Relaxed crystal structures

KLu2CuSe4 (Cmcm), relaxed in r2SCAN+rVV10:
{"group": "Cmcm", "cell": {"a": 4.024, "b": 13.691, "c": 14.068}, "sites": [["K", "4c", 0, 0.1137, 0.25], ["Lu", "8f", 0, 0.3659, 0.065], ["Cu", "4c", 0, 0.8398, 0.25], ["Se", "4a", 0, 0, 0], ["Se", "4c", 0, 0.4375, 0.25], ["Se", "8f", 0, 0.2659, 0.6107]]}

LiLu2CuSe4 (Pm), relaxed in r2SCAN+rVV10:
{"group": "Pm", "cell": {"a": 6.941, "b": 4.01, "c": 6.553, "beta": 90.13}, "sites": [["Lu", "1a", 0, 0, 0], ["Lu", "1b", 0.4911, 0.5, 0.0001], ["Se", "1a", 0.3293, 0, 0.2353], ["Se", "1b", 0.8298, 0.5, 0.2155], ["Se", "1a", 0.6592, 0, 0.7446], ["Se", "1b", 0.1629, 0.5, 0.7365], ["Cu", "1a", 0.3283, 0, 0.6082], ["Li", "1b", 0.8223, 0.5, 0.5816]]}

LiLu2CuSe4 (R3m), relaxed in r2SCAN+rVV10:
{"group": "R3m", "cell": {"a": 3.987, "c": 38.324}, "sites": [["Li", "3a", 0, 0, 0], ["Lu", "3a", 0, 0, 0.414], ["Lu", "3a", 0, 0, 0.5797], ["Cu", "3a", 0, 0, 0.1821], ["Se", "3a", 0, 0, 0.7043], ["Se", "3a", 0, 0, 0.1202], ["Se", "3a", 0, 0, 0.8694], ["Se", "3a", 0, 0, 0.287]]}

LiCuSc2Se4 (Pm), relaxed in r2SCAN+rVV10:
{"group": "Pm", "cell": {"a": 6.733, "b": 3.893, "c": 6.499, "beta": 90.22}, "sites": [["Sc", "1a", 0, 0, 0], ["Sc", "1b", 0.4918, 0.5, -0.0027], ["Se", "1a", 0.3306, 0, 0.2267], ["Se", "1b", 0.8302, 0.5, 0.2088], ["Se", "1a", 0.6594, 0, 0.7517], ["Se", "1b", 0.1618, 0.5, 0.7438], ["Cu", "1a", 0.3286, 0, 0.5977], ["Li", "1b", 0.8211, 0.5, 0.5779]]}

LiLu2CuSe4 (P2/m), relaxed in r2SCAN+rVV10:
{"group": "P2/m", "cell": {"a": 6.872, "b": 3.979, "c": 13.034, "beta": 100.6}, "sites": [["Li", "1c", 0, 0, 0.5], ["Li", "1h", 0.5, 0.5, 0.5], ["Cu", "2m", 0.1816, 0, 0.0637], ["Lu", "2m", 0.5764, 0, 0.2509], ["Lu", "2n", 0.0815, 0.5, 0.2473], ["Se", "2m", 0.8661, 0, 0.1259], ["Se", "2n", 0.373, 0.5, 0.1217], ["Se", "2m", 0.2886, 0, 0.3752], ["Se", "2n", 0.7897, 0.5, 0.3736]]}

NaLu2CuSe4 (P2/m), relaxed in r2SCAN+rVV10:
{"group": "P2/m", "cell": {"a": 6.931, "b": 4.01, "c": 13.463, "beta": 100.42}, "sites": [["Na", "1c", 0, 0, 0.5], ["Na", "1h", 0.5, 0.5, 0.5], ["Cu", "2m", 0.1808, 0, 0.0617], ["Lu", "2m", 0.573, 0, 0.2411], ["Lu", "2n", 0.0784, 0.5, 0.2385], ["Se", "2m", 0.8659, 0, 0.1217], ["Se", "2n", 0.3694, 0.5, 0.1174], ["Se", "2m", 0.2844, 0, 0.3605], ["Se", "2n", 0.7842, 0.5, 0.3588]]}

CuMg2ScSe4 (Cm), relaxed in r2SCAN:
{"group": "Cm", "cell": {"a": 15.053, "b": 3.96, "c": 6.921, "beta": 118.98}, "sites": [["Mg", "2a", 0, 0, 0], ["Sc", "2a", 0.5055, 0, 0.5079], ["Se", "2a", 0.1275, 0, 0.792], ["Se", "2a", 0.6227, 0, 0.2977], ["Se", "2a", 0.4038, 0, 0.733], ["Se", "2a", 0.8918, 0, 0.2219], ["Cu", "2a", 0.2988, 0, 1.0735], ["Mg", "2a", 0.2153, 0, 0.5479]]}

LiCuSc2Se4 (P21/m), relaxed in r2SCAN:
{"group": "P2_1/m", "cell": {"a": 13.314, "b": 3.922, "c": 6.479, "beta": 92.93}, "sites": [["Sc", "2e", 0.1348, 0.25, -0.016], ["Sc", "2e", 0.631, 0.25, 0.5008], ["Se", "2e", 0.4584, 0.25, 0.2585], ["Se", "2e", 0.971, 0.25, 0.2319], ["Se", "2e", 0.2843, 0.25, 0.7057], ["Se", "2e", 0.7762, 0.25, 0.8073], ["Cu", "2e", 0.4484, 0.25, 0.8771], ["Li", "2e", 0.9268, 0.25, 0.6025]]}

NaLu2CuSe4 (R3m), relaxed in r2SCAN+rVV10:
{"group": "R3m", "cell": {"a": 4.019, "c": 39.569}, "sites": [["Na", "3a", 0, 0, 0], ["Lu", "3a", 0, 0, 0.4188], ["Lu", "3a", 0, 0, 0.5782], ["Cu", "3a", 0, 0, 0.1833], ["Se", "3a", 0, 0, 0.7112], ["Se", "3a", 0, 0, 0.1235], ["Se", "3a", 0, 0, 0.8698], ["Se", "3a", 0, 0, 0.284]]}
